Relaxed structures from a DFT study of gaseous Hf(MeCp)(NMe2)3; name: tris(dimethylamido)(methylcyclopentadienyl)hafnium

They can include metastable forms and fragments. An ion may have rearranged or come apart. Learned potentials proposed many of the starting structures.

The neutral form of Hf(MeCp)(NMe2)3 (12 C, 25 H, 1 Hf and 3 N atoms, singlet), relaxed in ωB97X-D3(BJ):
41
pbc="F F F"
Hf -0.128 0.079 0.202
C 1.755 0.901 1.691
C 1.762 1.725 0.531
C 2.864 1.791 -0.493
C 0.562 2.483 0.547
C -0.183 2.123 1.7
C 0.563 1.149 2.412
H 2.538 0.193 1.964
H 3.782 2.209 -0.049
H 3.108 0.792 -0.887
H 2.582 2.436 -1.338
H 0.259 3.205 -0.213
H -1.158 2.522 1.98
H 0.263 0.658 3.337
C 1.68 -2.336 0.636
N 1.068 -1.501 -0.375
C 1.455 -1.886 -1.713
H 2.788 -2.247 0.651
H 1.313 -2.067 1.641
H 1.441 -3.408 0.483
H 0.944 -1.261 -2.46
H 1.191 -2.942 -1.929
H 2.549 -1.79 -1.879
C -0.239 1.285 -2.599
N -1.014 0.641 -1.561
C -2.428 0.623 -1.871
H 0.837 1.266 -2.359
H -0.528 2.347 -2.745
H -0.357 0.775 -3.577
H -2.993 0.14 -1.06
H -2.836 1.646 -2.001
H -2.635 0.068 -2.808
C -2.401 -0.493 2.461
N -1.662 -0.783 1.255
C -2.129 -2.018 0.639
H -2.075 0.455 2.91
H -3.488 -0.408 2.26
H -2.277 -1.29 3.224
H -1.572 -2.23 -0.289
H -1.995 -2.89 1.309
H -3.204 -1.962 0.375

The cation of Hf(MeCp)(NMe2)3 (12 C, 25 H, 1 Hf and 3 N atoms, charge +1, doublet), relaxed in ωB97X-D3(BJ):
41
pbc="F F F"
Hf 0.05 0.007 -0.155
C 1.375 2.098 -0.035
C 0.274 2.367 -0.887
C -0.817 3.375 -0.663
C 0.437 1.546 -2.045
C 1.647 0.816 -1.921
C 2.222 1.141 -0.671
H 1.56 2.575 0.929
H -0.578 4.307 -1.198
H -1.786 3.013 -1.037
H -0.925 3.621 0.402
H -0.244 1.524 -2.897
H 2.049 0.11 -2.648
H 3.171 0.77 -0.283
C -0.528 -1.693 -2.891
N -0.508 -1.4 -1.472
C -1.058 -2.49 -0.67
H 0.07 -2.594 -3.123
H -0.117 -0.853 -3.466
H -1.558 -1.878 -3.245
H -2.109 -2.71 -0.926
H -0.472 -3.42 -0.787
H -1.046 -2.237 0.412
C -2.851 -0.06 0.992
N -1.48 0.422 1.118
C -1.357 1.369 2.216
H -3.167 -0.622 1.89
H -3.553 0.783 0.86
H -2.961 -0.719 0.119
H -1.567 0.887 3.189
H -0.34 1.792 2.267
H -2.061 2.214 2.107
C 2.201 -2.283 0.646
N 1.484 -1.137 1.146
C 1.778 -0.777 2.509
H 2.006 -2.423 -0.425
H 3.285 -2.167 0.823
H 1.877 -3.186 1.197
H 1.192 0.096 2.822
H 1.546 -1.626 3.178
H 2.856 -0.56 2.62
